Relaxed surfaces of InLi3P2 (I-42d)

Miller indices refer to the conventional cell with roughly a = 6.0 Å, c = 12.0 Å. A slab's termination, or an adsorbate's site, needn't be the most stable one. Unless it was free, the lattice is the bulk crystal's, which may come from another functional.

A (112) slab (6 In, 18 Li and 12 P atoms), relaxed in r2SCAN with the first 12 atoms held:
36
Lattice="7.324 0 0 0 8.5279 0 0 0 23.0384" pbc="T T F"
Li 4.736 4.264 10.637
Li 1.074 6.396 10.637
Li 4.824 0 10.699
Li 1.162 2.132 10.699
P 6 2.149 11.521
P 2.319 4.281 11.548
P 5.98 6.379 11.548
P 2.338 8.511 11.521
Li 7.201 0 12.402
Li 3.539 2.132 12.402
In 7.201 4.264 12.402
In 3.539 6.396 12.402
Li 3.536 2.255 7.253
Li 7.233 4.398 7.322
Li 3.571 6.262 7.322
Li 7.198 8.405 7.253
P 4.772 0.009 8.107
P 1.11 2.123 8.107
P 4.806 4.255 8.075
P 1.144 6.405 8.075
In 5.975 2.172 8.835
In 2.313 8.488 8.835
Li 2.355 4.297 8.884
Li 6.017 6.363 8.884
Li 5.88 2.227 13.984
Li 2.218 8.433 13.984
Li 2.335 4.313 14.101
Li 5.997 6.347 14.101
P 7.196 4.252 15.095
P 3.534 6.408 15.095
P 3.498 2.19 15.218
P 7.16 8.47 15.218
In 4.68 0.029 15.59
In 1.018 2.103 15.59
Li 4.779 4.305 15.821
Li 1.117 6.355 15.821

A (110) slab (6 In, 18 Li and 12 P atoms), relaxed in r2SCAN:
36
Lattice="7.324 0 0 -2.3591 6.9336 0 0 0 25.0334" pbc="T T F"
Li 5.046 1.749 7.143
Li -0.036 5.136 7.086
P 0.011 2.622 7.174
P 2.49 6.065 7.175
Li 7.189 0.152 7.439
In 2.211 3.578 7.512
P 3.769 2.572 9.238
Li 1.177 1.707 9.318
Li -1.096 3.457 9.315
Li 3.817 5.169 9.333
P -1.115 6.055 9.314
In 1.329 6.9 9.292
Li 2.51 3.461 11.446
Li 0.128 5.153 11.445
P 2.539 6.073 11.448
In -2.339 6.911 11.446
Li 4.893 1.745 11.451
P 0.054 2.566 11.488
P -1.125 6.033 13.545
Li 1.308 1.686 13.588
P 3.719 2.606 13.586
In -1.16 3.444 13.588
Li 3.713 5.212 13.583
Li 1.331 6.928 13.588
Li 4.997 1.702 15.701
P 0.065 2.588 15.719
In 2.509 3.433 15.742
Li -0.003 5.174 15.715
Li -2.276 6.924 15.719
P 2.59 6.039 15.796
In 3.39 0.111 17.522
Li 6.009 3.619 17.595
Li 1.143 1.669 17.947
P 3.67 2.599 17.858
Li 3.866 5.216 17.89
P -1.169 6.089 17.859

A (111) slab (12 In, 36 Li and 24 P atoms), relaxed in r2SCAN with the first 28 atoms held:
72
Lattice="8.5279 0 0 -4.264 12.6498 0 0 0 26.4014" pbc="T T F"
Li 2.132 0.647 11.203
In 6.396 0.647 11.203
Li 4.264 6.921 11.184
Li 0 7.023 11.221
P -2.149 8.379 11.689
P 2.149 8.368 11.72
Li 2.132 3.4 12.188
Li 6.396 3.501 12.224
Li 0 9.775 12.206
In 4.264 9.775 12.206
P 4.247 4.846 12.724
P 0.017 4.858 12.692
In 2.132 6.253 13.21
Li 6.396 6.253 13.21
Li 0 12.528 13.192
Li 4.264 12.629 13.228
P 2.149 1.325 13.727
P 6.379 1.336 13.696
Li 0 2.732 14.213
In 4.264 2.732 14.213
Li -2.132 9.006 14.195
Li 2.132 9.107 14.232
P -0.017 10.453 14.731
P 4.281 10.464 14.699
Li 0 5.484 15.199
Li 4.264 5.586 15.235
In -2.132 11.86 15.217
Li 2.132 11.86 15.217
Li 0.15 8.19 7.116
Li 4.13 8.249 7.217
P -2.118 9.724 7.696
P 2.147 9.69 7.694
Li 6.291 4.842 8.241
Li 2.257 4.87 8.312
Li 4.238 10.862 8.315
In 0.07 10.716 8.384
P -0.022 6.222 8.718
P 4.28 6.242 8.695
In -2.175 7.606 9.159
Li 2.157 7.611 9.206
Li 0.097 1.419 9.255
Li 4.163 1.522 9.325
P 2.111 2.749 9.724
P 6.414 2.724 9.743
Li 2.202 10.427 10.145
In 0.048 4.13 10.158
Li 4.225 4.18 10.187
Li -2.154 10.502 10.21
P 0.001 11.927 10.676
P 4.26 11.901 10.749
P 2.103 6.905 15.793
P -2.132 6.923 15.937
Li 6.269 1.859 16.131
Li 2.182 1.998 16.194
Li 4.198 8.333 16.282
In 0.046 8.363 16.294
P 4.266 3.408 16.781
P 0.031 3.39 16.875
Li 2.145 4.725 16.986
In 6.414 4.655 16.969
Li 4.432 10.9 17.176
Li -0.069 11.152 17.24
P -2.148 12.57 17.776
In -0.065 1.109 17.899
P 2.015 12.617 17.895
Li 4.198 1.33 18.181
Li 2.23 7.587 18.321
Li -2.193 7.821 18.353
P 0.023 9.042 18.779
P 4.255 8.998 18.807
In 2.214 10.305 18.894
Li -2.187 10.426 19.169

A (213) slab (10 In, 30 Li and 20 P atoms), relaxed in r2SCAN with the first 22 atoms held:
60
Lattice="7.324 0 0 2.4824 13.2534 0 0 0 25.5239" pbc="T T F"
P 4.82 10.747 10.808
Li 4.736 1.857 11.074
In 6.021 8.475 11.104
P 8.482 12.837 11.374
Li 1.074 3.914 11.631
Li 2.359 10.533 11.662
P 2.319 1.634 11.958
Li 4.824 5.956 12.25
Li 6.021 12.591 12.219
P 5.98 3.66 12.507
In 7.201 1.395 12.777
Li 8.486 8.013 12.807
P 2.338 5.725 13.038
In 3.539 3.453 13.335
Li 4.736 10.088 13.305
P 6 7.815 13.605
Li 7.201 5.51 13.892
Li 8.398 12.145 13.862
P 2.319 9.865 14.189
Li 2.341 0.933 14.48
Li 3.539 7.568 14.45
P 5.98 11.891 14.738
Li 3.622 0.944 7.113
P 7.273 11.765 7.424
Li 7.237 2.873 7.873
Li 8.136 9.61 7.924
P 1.155 0.542 8.064
Li 3.583 4.607 8.327
In 5.066 11.854 8.508
P 4.85 2.538 8.572
In 6.02 0.309 8.799
Li 7.175 6.601 8.953
P 1.181 4.574 9.13
Li 2.415 2.34 9.438
Li 3.577 8.879 9.622
P 4.794 6.679 9.721
Li 6.024 4.281 9.975
Li 7.349 11.036 10.069
P 8.449 8.642 10.185
In 2.357 6.304 10.474
Li 3.545 13.097 10.576
Li 6.022 2.972 14.965
In 7.258 9.643 15.025
P 7.222 0.713 15.367
Li 2.252 5.055 15.423
In 3.52 11.508 15.717
Li 4.77 0.575 15.785
P 3.537 2.781 15.893
Li 5.788 7.294 16.035
Li 1.117 2.678 16.408
P 7.16 4.82 16.51
In 4.686 4.732 16.946
P 3.501 6.907 17.092
In 8.349 6.89 17.313
Li 5.939 11.281 17.275
P 6.99 8.941 17.542
Li 0.234 0.063 17.747
Li 9.047 10.054 18.124
Li 4.561 8.941 18.163
P 3.725 11.268 18.227
